Relaxed surfaces of BaGaC3 (P6/mmm)

Miller indices refer to the conventional cell with roughly a = 4.3 Å, c = 10.4 Å. A slab's termination, or an adsorbate's site, needn't be the most stable one. Unless it was free, the lattice is the bulk crystal's, which may come from another functional.

A (0001) slab (4 Ba, 12 C and 4 Ga atoms), relaxed in r2SCAN+rVV10 with the first 10 atoms held:
20
Lattice="4.3296 0 0 -2.1648 3.7496 0 0 0 33.5534" pbc="T T F"
Ba 0 0 12.73
C 1.442 0 15.428
C 2.887 0 15.428
C -0.721 1.249 15.428
C 0.721 1.249 15.428
C -1.444 2.501 15.428
C 1.444 2.501 15.428
Ba 0 0 18.126
Ga 2.165 1.25 20.541
Ga 0 2.5 20.541
Ba 0 0 7.925
Ga 2.165 1.25 10.3
Ga 0 2.5 10.3
Ba 0 0 22.944
C 1.443 0 25.69
C 2.887 0 25.69
C -0.721 1.249 25.69
C 0.721 1.249 25.69
C -1.443 2.5 25.69
C 1.443 2.5 25.69

A (21-35) slab (18 Ba, 54 C and 18 Ga atoms), relaxed in r2SCAN+rVV10 with the first 34 atoms held:
90
Lattice="11.4552 0 0 -2.4547 12.4409 0 0 0 26.2822" pbc="T T F"
Ga 5.728 2.319 11.2
C 3.819 8.405 11.393
C 7.637 8.404 11.395
Ga 8.182 2.05 11.588
C -1.363 8.136 11.782
C 6.274 8.135 11.783
Ba 4.091 11.43 11.766
Ba 3.273 4.573 12.187
C 1.09 7.867 12.17
C 8.727 7.867 12.171
Ga 1.636 1.512 12.365
C -0.273 7.598 12.558
C 3.545 7.597 12.559
Ga 4.091 1.243 12.753
C 2.183 7.328 12.947
C 6.001 7.329 12.947
Ba 0 10.623 12.931
C 4.636 7.059 13.336
C 8.454 7.06 13.335
Ba 10.637 3.766 13.352
Ga 9 0.705 13.529
C -0.546 6.79 13.724
C 7.091 6.791 13.723
Ga 0 0.435 13.918
C 1.91 6.522 14.112
C 9.547 6.521 14.112
Ba 7.364 9.815 14.095
Ba 6.546 2.958 14.517
C 0.545 6.252 14.5
C 4.363 6.253 14.5
Ga 2.455 12.338 14.694
C 3 5.984 14.888
C 6.818 5.983 14.889
Ga 4.909 12.069 15.083
Ba 4.715 11.804 7.23
C 8.416 10.748 8.047
C 7.162 10.457 8.275
Ba 4.204 7.241 8.53
C -0.537 10.91 8.576
C -1.838 10.391 8.749
Ba 3.324 0.792 8.938
C 1.933 10.606 8.916
Ga 7.293 2.176 9.039
Ga 2.567 4.371 8.961
C 4.366 10.088 9.133
C 0.563 10.256 9.243
Ga 5.059 3.9 9.253
C 6.807 9.708 9.459
C 2.989 9.861 9.53
Ba -0.039 6.324 9.588
C 9.281 9.462 9.842
C 5.43 9.495 9.866
Ga 9.731 3.393 10.063
C 7.916 9.189 10.214
C 0.279 9.259 10.273
Ga 0.822 3.058 10.398
Ba 8.165 12.428 10.351
C 2.72 8.941 10.629
C -1.084 8.955 10.628
Ba 7.381 5.472 10.933
C 1.364 8.674 11.008
C 5.181 8.665 11.015
C 5.456 5.723 15.267
C 9.273 5.715 15.274
Ba 3.256 8.916 15.35
C 0.266 5.433 15.654
C 7.917 5.448 15.654
Ba 2.472 1.96 15.932
Ga -1.64 11.33 15.884
C 10.357 5.129 16.01
C 2.721 5.2 16.068
Ga 0.906 10.995 16.219
C 1.356 4.926 16.44
C 5.207 4.893 16.416
Ba -0.779 8.065 16.694
C 7.648 4.527 16.753
C 3.83 4.68 16.823
C 10.074 4.132 17.04
Ga 5.578 10.488 17.029
C 6.271 4.301 17.15
Ga 3.344 12.212 17.243
Ba 9.767 1.155 17.345
Ga 8.07 10.017 17.321
C 8.704 3.782 17.366
C 1.019 3.997 17.533
C -0.282 3.479 17.707
Ba 6.433 7.147 17.752
C 3.475 3.931 18.007
C 2.221 3.64 18.235
Ba 5.922 2.585 19.052

A (21-35) slab (18 Ba, 54 C and 18 Ga atoms), relaxed in r2SCAN+rVV10:
90
Lattice="11.4552 0 0 -2.4547 12.4409 0 0 0 25.8965" pbc="T T F"
Ba 4.926 9.925 7.707
Ga 3.283 6.915 8.068
Ba 3.905 3.203 8.226
C 7.547 0.29 8.496
C 4.981 0.777 8.561
Ba 0.678 8.689 8.605
C 2.204 0.814 8.741
Ga 5.55 6.436 8.702
C 3.628 0.267 8.837
C 10.098 0.102 8.938
C 3.703 12.393 8.889
Ba -0.073 2.471 9.131
C 6.239 12.111 9.17
C -1.144 12.224 9.344
Ga -0.778 5.955 9.495
C 1.078 11.464 9.528
C 8.758 11.918 9.581
Ga 1.686 5.59 9.653
C -0.269 11.209 9.878
C 3.514 11.325 9.874
Ba 8.197 7.933 10.055
C 2.19 10.878 10.189
C 5.999 11.148 10.251
Ga 6.593 5.038 10.566
C 4.633 10.81 10.616
C 8.491 10.875 10.602
Ba 7.378 1.763 10.713
Ga 9.04 4.76 11
C -0.559 10.348 10.962
C 7.111 10.577 10.961
C 1.904 10.081 11.339
C -1.912 10.228 11.366
Ga 2.436 4.002 11.539
Ba 4.042 7.021 11.533
C 0.547 9.833 11.722
Ba 3.218 0.651 11.792
C 4.359 9.971 11.753
Ga 4.888 3.758 12.001
C 6.827 9.75 12.13
C 3 9.674 12.162
C 5.466 9.487 12.529
C 9.266 9.459 12.55
Ba 0.029 6.149 12.75
Ga 9.824 3.173 12.855
C 7.913 9.259 12.935
Ga 0.813 2.81 13.041
C 0.27 9.165 12.962
Ba 8.153 12.276 13.146
C -1.083 8.965 13.346
C 2.716 8.937 13.368
C 5.182 8.75 13.734
C 1.355 8.674 13.767
Ga 5.749 2.225 13.896
Ba 7.419 5.332 14.105
C 3.824 8.453 14.143
C 7.635 8.592 14.175
Ga 8.201 1.981 14.358
Ba 4.141 11.404 14.363
C -1.361 8.197 14.53
C 6.278 8.344 14.558
Ga 1.597 1.223 14.897
C 1.071 7.848 14.936
C 8.741 8.077 14.935
Ba 3.259 4.221 15.183
Ga 4.044 0.945 15.33
C -0.309 7.55 15.295
C 3.549 7.614 15.281
C 2.183 7.276 15.646
C 5.992 7.546 15.708
Ba -0.015 10.491 15.842
C 4.668 7.099 16.023
C 8.452 7.215 16.018
Ga 8.951 0.393 16.243
C -0.576 6.506 16.316
Ga 11.415 0.029 16.402
C 7.105 6.96 16.368
C 9.326 6.2 16.553
C 1.944 6.314 16.726
Ba 10.71 3.513 16.765
C 0.539 5.881 16.959
C 4.479 6.031 17.008
C 7.009 5.716 17.06
C 8.433 5.169 17.156
Ga 2.632 11.989 17.194
C 5.656 5.207 17.335
Ba 7.504 9.736 17.292
C 3.09 5.693 17.401
Ba 6.731 2.781 17.67
Ga 4.899 11.51 17.828
Ba 3.257 8.499 18.189

A (21-34) slab (18 Ba, 54 C and 18 Ga atoms), relaxed in r2SCAN+rVV10:
90
Lattice="11.4552 0 0 4.9094 11.6919 0 0 0 26.9538" pbc="T T F"
Ba 6.929 0.497 7.957
C 15.763 10.398 8.184
Ga 2.658 4.809 8.416
Ga 4.798 3.637 8.536
C 14.533 10.257 8.509
C 6.841 10.36 8.51
Ba 2.951 1.074 8.678
Ba 11.561 6.973 8.733
C 5.529 9.997 8.811
C 9.284 10.313 9.036
C 7.929 9.877 9.311
C 11.72 9.89 9.315
Ga 9.833 4.052 9.526
C 14.151 9.506 9.669
C 10.348 9.628 9.7
Ba 7.171 5.996 9.838
Ga 12.301 3.675 9.876
C 5.175 9.234 10.029
C 12.778 9.307 10.066
Ba 10.639 0.573 10.354
C 3.814 9.018 10.436
C 7.64 8.98 10.426
Ga 5.747 2.933 10.711
C 6.273 8.737 10.813
C 10.078 8.729 10.822
Ga 8.213 2.741 11.031
C 8.721 8.452 11.203
C 12.535 8.521 11.251
Ba 3.306 5.304 11.509
C 11.173 8.251 11.626
C 3.542 8.308 11.664
Ba 11.415 11.378 11.782
Ga 1.644 2.208 11.915
C 5.998 8.003 12.03
C 13.638 8.06 12.058
Ga 4.087 2.023 12.39
C 8.448 7.732 12.425
C 4.641 7.827 12.461
Ba 10.627 4.545 12.742
C 7.093 7.531 12.837
C 10.905 7.548 12.853
Ba 7.346 10.654 12.919
Ga 8.989 1.513 13.286
C 9.542 7.313 13.253
C 13.364 7.348 13.283
Ga 11.467 1.246 13.668
C 4.368 7.138 13.7
C 12.001 7.103 13.671
Ba 6.564 3.797 14.034
C 3.005 6.903 14.101
C 6.817 6.92 14.117
Ba 14.738 9.906 14.212
C 9.269 6.624 14.493
C 5.462 6.719 14.529
Ga 4.914 0.736 14.564
C 7.912 6.448 14.924
C 11.727 6.391 14.896
Ga 7.357 0.551 15.039
Ba 2.495 3.073 15.171
C 10.367 6.143 15.29
C 2.737 6.2 15.328
Ba 10.604 9.147 15.445
C 12.83 5.93 15.703
C 5.189 5.999 15.751
Ga 0.787 0.018 15.923
C 3.832 5.722 16.132
C 7.637 5.714 16.14
Ga 8.163 11.518 16.242
C 10.096 5.433 16.518
C 6.27 5.471 16.528
Ba 9.816 2.187 16.6
C 12.587 5.145 16.887
C 8.735 5.217 16.925
Ba 6.739 8.455 17.116
Ga 13.064 10.776 17.078
C 3.561 4.823 17.253
C 11.214 4.945 17.285
Ga 15.532 10.399 17.428
C 2.19 4.561 17.638
C 5.981 4.574 17.643
C 4.625 4.138 17.918
C 8.38 4.454 18.143
Ba 13.804 7.478 18.22
Ba 6.049 1.685 18.276
C 7.069 4.091 18.443
C 10.832 4.194 18.445
Ga 9.112 10.814 18.418
Ga 11.252 9.642 18.538
C 9.602 4.053 18.77
Ba 2.071 2.262 18.997

A (21-34) slab (18 Ba, 54 C and 18 Ga atoms), relaxed in r2SCAN+rVV10 with the first 30 atoms held:
90
Lattice="11.4552 0 0 4.9094 11.6919 0 0 0 26.5433" pbc="T T F"
Ga 4.909 4.014 11.619
C 5.454 9.859 11.619
C 9.273 9.86 11.618
Ba 11.455 6.584 11.963
C 7.91 9.631 12.031
C 11.728 9.63 12.033
Ba 3.273 0.985 12.101
Ga 9.819 3.556 12.445
C 10.365 9.401 12.446
C 14.183 9.402 12.445
Ga 12.273 3.326 12.858
C 5.181 9.173 12.858
C 12.818 9.172 12.859
Ba 7.364 5.897 13.203
Ba 10.637 0.298 13.34
C 3.819 8.944 13.271
C 7.637 8.943 13.272
Ga 5.728 2.868 13.685
C 6.274 8.714 13.685
C 10.092 8.714 13.685
Ga 8.182 2.639 14.098
C 8.727 8.485 14.098
C 12.545 8.486 14.097
Ba 3.273 5.209 14.442
C 3.545 8.256 14.512
C 11.183 8.257 14.51
Ba 11.455 11.303 14.58
Ga 1.636 2.181 14.924
C 6.001 8.027 14.924
C 13.638 8.027 14.925
Ba 3.832 3.159 7.934
Ga 5.297 6.392 7.951
Ba 12.567 9.175 7.971
C 7.568 0.351 8.493
C 4.999 0.858 8.475
C 2.185 0.954 8.677
Ga 10.797 6.328 8.742
C 3.63 0.439 8.846
C 6.176 0.069 8.91
C 10.099 0.251 9.003
Ba 11.378 2.639 8.973
Ba 8.048 8.168 8.958
Ga 13.193 5.776 9.098
C 13.613 11.52 9.268
C 1.303 0.009 9.422
C 8.444 11.019 9.713
C 16.121 11.391 9.702
Ga 6.486 5.286 9.929
C 10.898 10.834 10.022
C 7.098 10.795 10.09
Ga 9.017 5.123 10.303
C 9.563 10.508 10.406
C 13.371 10.673 10.445
Ba 7.398 2.08 10.52
Ba 4.063 7.392 10.682
C 4.399 10.437 10.817
C 12.006 10.372 10.822
Ga 2.454 4.346 11.18
C 6.806 10.028 11.23
C 14.475 10.164 11.215
C 8.435 7.723 15.329
C 4.65 7.859 15.314
Ga 4.092 1.849 15.364
C 7.056 7.45 15.726
C 10.905 7.515 15.721
Ba 7.392 10.494 15.861
Ba 10.603 4.114 16.023
C 9.54 7.213 16.099
C 13.347 7.379 16.137
Ga 8.984 1.072 16.241
C 4.357 7.092 16.453
C 12.013 7.053 16.521
Ga 11.515 0.909 16.615
C 6.79 6.495 16.842
C 3.011 6.868 16.83
C 5.243 6.186 17.121
C 9.297 6.366 17.275
Ga 4.808 0.418 17.445
C 7.902 5.944 17.541
Ba 6.623 3.556 17.57
C 11.825 6.126 17.634
Ba 14.863 9.719 17.586
C 2.916 5.756 17.698
Ga 12.113 11.559 17.801
C 4.361 5.24 17.866
C 13.002 5.337 18.068
C 10.433 5.844 18.051
Ba 2.714 3.036 18.61
Ba 10.343 8.712 18.573
Ga 6.158 11.495 18.592

A (21-33) slab (16 Ba, 48 C and 16 Ga atoms), relaxed in r2SCAN+rVV10 with the first 30 atoms held:
80
Lattice="11.1045 0 0 -0.8441 11.424 0 0 0 26.2705" pbc="T T F"
C 8.854 3.39 11.391
C 8.291 11.006 11.39
Ba 0.796 0.879 11.554
Ga 3.02 5.966 11.609
C 8.854 0.927 11.826
C 8.291 8.544 11.828
Ga 3.02 3.505 12.045
Ba 5.244 8.592 12.099
C 8.291 6.081 12.263
C 8.009 9.89 12.263
C 8.291 3.622 12.699
C 8.009 7.43 12.699
Ba -0.048 4.919 12.862
Ga 2.176 10.006 12.917
C 8.291 1.16 13.136
C 8.01 4.967 13.134
Ba 5.244 1.208 13.408
Ga 2.176 7.545 13.353
C 8.009 2.505 13.572
C 7.447 10.121 13.571
C 8.009 0.046 14.008
C 7.447 7.662 14.007
Ga 2.176 2.622 14.226
Ba 10.213 8.959 14.171
C 7.447 5.2 14.445
C 7.166 9.007 14.443
Ga 2.176 0.161 14.662
Ba 4.4 5.248 14.717
C 7.447 2.737 14.88
C 7.165 6.545 14.881
Ba 1.532 1.877 7.66
Ba 8.522 7.802 7.694
C 10.07 11.221 8.224
C 10.023 9.786 8.437
Ga 4.834 8.958 8.728
C 10.574 2.924 9.106
Ba 7.132 0.469 9.185
C 10.161 0.424 9.308
C -0.038 5.391 9.269
Ga 3.893 6.791 9.304
Ga 2.008 5.097 9.353
C 10.579 6.679 9.378
C 10.276 4.227 9.585
Ba 1.192 8.749 9.62
C 9.907 1.823 9.713
C 9.323 9.516 9.728
Ga 4.112 1.995 10.179
C 8.894 10.796 10.173
C 9.475 6.973 10.253
C 9.266 4.507 10.593
Ba 6.129 4.595 10.56
C 9.026 8.337 10.561
Ga 3.426 10.98 10.712
C 9.159 2.037 10.954
C 8.94 5.852 11
C 7.361 0.275 15.27
C 7.142 4.09 15.316
Ga 0.926 6.571 15.558
Ba 10.172 1.532 15.711
C 7.035 1.62 15.677
C 6.431 9.214 15.71
C 5.982 10.578 16.018
Ga 1.084 4.132 16.092
C 6.563 6.755 16.097
C 6.133 8.035 16.543
C 6.394 4.304 16.557
C 6.025 1.9 16.686
Ba 3.16 8.802 16.65
Ga 3.188 1.03 16.918
C 4.878 10.872 16.892
C 5.234 0.737 17.002
C 6.14 5.703 16.962
Ga 0.459 10.761 16.966
Ba 9.168 5.658 17.086
C 5.727 3.203 17.164
Ga -0.482 8.593 17.542
C 5.433 7.765 17.833
C 5.386 6.33 18.047
Ba 3.664 4.25 18.611
Ba 6.934 9.749 18.576

A (10-18) slab (18 Ba, 54 C and 18 Ga atoms), relaxed in r2SCAN+rVV10 with the first 40 atoms held:
90
Lattice="4.3296 0 0 0 31.6917 0 0 0 28.9743" pbc="T T F"
C 0.721 11.58 12.202
C 3.609 11.58 12.202
Ga 2.165 27.426 12.202
Ba 0 2.429 12.471
C 1.442 10.398 12.605
C 2.887 10.398 12.605
Ba 0 18.366 12.739
C 0.721 9.215 13.008
C 3.609 9.215 13.008
Ga 2.165 25.06 13.009
C 1.444 8.031 13.412
C 2.886 8.031 13.412
Ga 0 23.877 13.412
Ba 2.165 30.572 13.681
C 0.723 6.848 13.815
C 3.607 6.848 13.815
Ba 2.165 14.817 13.949
C 1.444 5.666 14.218
C 2.886 5.666 14.218
Ga 0 21.511 14.218
C 0.721 4.482 14.622
C 3.609 4.482 14.622
Ga 2.165 20.328 14.622
Ba 0 27.023 14.891
C 1.442 3.299 15.025
C 2.887 3.299 15.025
Ba 0 11.268 15.159
C 0.721 2.117 15.428
C 3.609 2.117 15.428
Ga 2.165 17.962 15.428
C 1.444 0.933 15.832
C 2.886 0.933 15.832
Ga 0 16.779 15.832
Ba 2.165 23.474 16.101
C 0.723 31.442 16.235
C 3.607 31.442 16.235
Ba 2.165 7.719 16.369
Ga 0 14.413 16.638
C 1.444 30.26 16.638
C 2.886 30.26 16.638
Ba 0 1.334 8.003
Ba 2.165 29.1 9.083
Ga 0 4.295 9.745
Ga 2.165 3.06 9.854
Ba 0 25.495 10.341
Ga 2.165 0.481 10.383
Ga 0 31.052 11.034
C 1.449 15.076 11.074
C 2.88 15.076 11.074
Ba 2.165 6.282 11.151
C 0.666 16.256 11.164
C 3.664 16.256 11.164
C 0.721 13.872 11.336
C 3.609 13.872 11.336
Ba 2.165 21.965 11.575
C 1.448 12.713 11.747
C 2.881 12.713 11.747
Ga 0 28.634 11.732
Ga 2.165 13.192 17.105
C 0.72 29.1 17.058
C 3.61 29.1 17.058
Ba 0 19.922 17.305
C 1.444 27.937 17.475
C 2.886 27.937 17.475
Ba 0 3.866 17.691
Ga 2.165 10.807 17.872
C 0.72 26.775 17.887
C 3.609 26.775 17.887
C 1.446 25.609 18.297
C 2.884 25.609 18.297
Ga 0 9.668 18.455
Ba 2.165 16.332 18.52
C 0.72 24.446 18.709
C 3.609 24.446 18.709
Ga 0 7.098 18.978
Ga 2.165 5.854 19.093
C 1.447 23.285 19.126
C 2.883 23.285 19.126
C 0.719 22.116 19.527
C 3.611 22.116 19.527
Ba 0 12.835 19.755
C 1.447 20.948 19.919
C 2.883 20.948 19.919
C 0.718 19.762 20.277
C 3.611 19.762 20.277
C 1.452 18.553 20.547
C 2.878 18.553 20.547
C 0.66 17.364 20.679
C 3.67 17.364 20.679
Ba 2.165 8.81 20.847

A (10-12) slab (8 Ba, 24 C and 8 Ga atoms), relaxed in r2SCAN+rVV10 with the first 15 atoms held:
40
Lattice="4.3296 0 0 0 12.6808 0 0 0 26.8873" pbc="T T F"
Ga 2.165 3.384 11.932
C 1.444 9.725 11.931
C 2.886 9.725 11.931
Ba 0 6.07 12.352
Ba 2.165 12.639 12.519
Ga 0 2.645 12.939
C 0.721 8.985 12.94
C 3.609 8.985 12.94
C 1.442 8.246 13.947
C 2.887 8.246 13.947
Ga 0 1.166 14.955
C 0.721 7.507 14.955
C 3.609 7.507 14.955
Ba 2.165 3.853 15.375
Ba 0 10.422 15.543
C 1.505 0.292 8.252
C 2.825 0.292 8.252
Ba 2.165 8.522 9.039
C 0.712 12.082 9.044
C 3.618 12.082 9.044
Ba 0 2.51 9.145
Ga 0 6.069 9.095
Ga 2.165 5.129 9.937
C 1.447 11.263 9.98
C 2.883 11.263 9.98
C 0.719 10.471 10.944
C 3.611 10.471 10.944
Ga 2.165 0.397 16.007
C 1.448 6.825 15.985
C 2.882 6.825 15.985
C 0.72 6.067 16.969
C 3.61 6.067 16.969
C 1.449 5.166 17.839
C 2.88 5.166 17.839
Ga 2.165 11.406 17.994
C 0.669 4.09 18.368
C 3.661 4.09 18.368
Ba 0 1.409 18.631
Ba 2.165 7.971 18.847
Ga 0 10.451 18.835

A (20-23) slab (14 Ba, 42 C and 14 Ga atoms), relaxed in r2SCAN+rVV10:
70
Lattice="4.3296 0 0 2.1648 23.3408 0 0 0 26.7528" pbc="T T F"
Ba 4.33 2.497 7.673
Ga 2.165 5.118 7.914
C 0.68 0.017 8.532
C 3.649 0.017 8.532
Ba 4.33 19.376 8.534
C 3.67 11.15 8.806
C 4.99 11.15 8.806
Ga 2.165 16.987 8.995
C 3.609 22.305 9.142
C 5.05 22.305 9.142
Ba 2.165 13.453 9.446
C 1.453 10.358 9.698
C 2.877 10.358 9.698
Ba 4.33 6.884 9.87
Ga 4.33 16.166 9.955
C 2.886 21.515 10.12
C 5.774 21.515 10.12
Ga 2.165 4.207 10.213
C 3.612 9.643 10.713
C 5.047 9.643 10.713
Ba 2.165 0.925 11.038
C 3.613 20.869 11.18
C 5.046 20.869 11.18
Ga 4.33 3.641 11.371
C 1.447 8.945 11.747
C 2.882 8.945 11.747
Ga 4.33 14.594 12.08
Ba 2.165 17.284 12.295
C 2.882 20.255 12.254
C 5.777 20.255 12.254
C 3.614 8.325 12.816
C 5.045 8.325 12.816
Ba 4.33 11.279 13.148
Ga 2.165 13.927 13.172
C 3.613 19.727 13.376
C 5.046 19.727 13.376
Ga 4.33 2.186 13.581
Ba 2.165 4.834 13.605
C 1.449 7.788 13.936
C 2.88 7.788 13.936
C 2.882 19.199 14.499
C 5.777 19.199 14.499
Ba 2.165 22.169 14.458
Ga 2.165 1.518 14.673
C 0.717 7.168 15.006
C 3.612 7.168 15.006
Ga 2.165 12.472 15.381
C 3.613 18.585 15.573
C 5.046 18.585 15.573
Ba 4.33 15.187 15.715
C 1.447 6.469 16.04
C 2.883 6.469 16.04
Ga 4.33 11.905 16.54
C 2.886 17.938 16.633
C 5.774 17.938 16.633
Ga 4.33 23.288 16.798
Ba 2.165 9.229 16.882
C 0.712 5.755 17.054
C 3.618 5.755 17.054
Ba 4.33 2.66 17.307
C 3.609 17.149 17.611
C 5.05 17.149 17.611
Ga 2.165 22.466 17.758
C 1.505 4.963 17.947
C 2.825 4.963 17.947
C 2.845 16.096 18.22
C 5.814 16.096 18.22
Ba 4.33 20.078 18.219
Ga 4.33 10.994 18.839
Ba 2.165 13.616 19.08

A (10-12) slab (16 Ba, 48 C and 16 Ga atoms), relaxed in r2SCAN+rVV10 with the first 36 atoms held:
80
Lattice="4.3296 0 0 0 25.3616 0 0 0 27.8946" pbc="T T F"
Ga 2.165 3.384 11.932
C 1.444 9.725 11.931
C 2.886 9.725 11.931
Ga 2.165 16.065 11.932
C 1.444 22.405 11.931
C 2.886 22.405 11.931
Ba 0 6.07 12.352
Ba 0 18.751 12.352
Ba 2.165 12.639 12.519
Ba 2.165 25.32 12.519
Ga 0 2.645 12.939
C 0.721 8.985 12.94
C 3.609 8.985 12.94
Ga 0 15.325 12.939
C 0.721 21.665 12.94
C 3.609 21.665 12.94
C 1.442 8.246 13.947
C 2.887 8.246 13.947
C 1.442 20.927 13.947
C 2.887 20.927 13.947
Ga 0 1.166 14.955
C 0.721 7.507 14.955
C 3.609 7.507 14.955
Ga 0 13.847 14.955
C 0.721 20.188 14.955
C 3.609 20.188 14.955
Ba 2.165 3.853 15.375
Ba 2.165 16.534 15.375
Ba 0 10.422 15.543
Ba 0 23.102 15.543
Ga 2.165 0.427 15.963
C 1.444 6.767 15.964
C 2.886 6.767 15.964
Ga 2.165 13.108 15.963
C 1.444 19.448 15.964
C 2.886 19.448 15.964
C 1.505 0.294 8.253
C 2.825 0.294 8.253
C 0.712 24.764 9.045
C 3.618 24.764 9.045
Ba 0 2.514 9.148
Ga 0 6.089 9.087
Ba 2.165 8.563 9.076
Ga 0 18.704 9.085
Ba 2.165 21.174 9.061
Ba 0 15.096 9.257
C 0.668 12.42 9.504
C 3.661 12.42 9.504
Ga 2.165 5.138 9.935
Ga 2.165 17.752 9.928
C 1.447 23.941 9.977
C 2.883 23.941 9.977
C 1.449 11.358 10.056
C 2.88 11.358 10.056
C 0.719 10.473 10.942
C 3.61 10.473 10.942
C 0.719 23.15 10.943
C 3.611 23.15 10.943
C 0.719 6.022 16.951
C 3.611 6.022 16.951
C 0.719 18.7 16.953
C 3.61 18.7 16.953
C 1.449 17.814 17.839
C 2.88 17.814 17.839
C 1.447 5.232 17.918
C 2.883 5.232 17.918
Ga 2.165 11.42 17.967
Ga 2.165 24.035 17.96
C 0.668 16.752 18.391
C 3.661 16.752 18.391
Ba 0 14.076 18.638
Ba 0 1.297 18.746
C 0.712 4.409 18.849
C 3.618 4.409 18.849
Ba 2.165 7.999 18.834
Ga 0 10.469 18.809
Ba 2.165 20.61 18.819
Ga 0 23.084 18.808
C 1.505 3.518 19.641
C 2.825 3.518 19.641
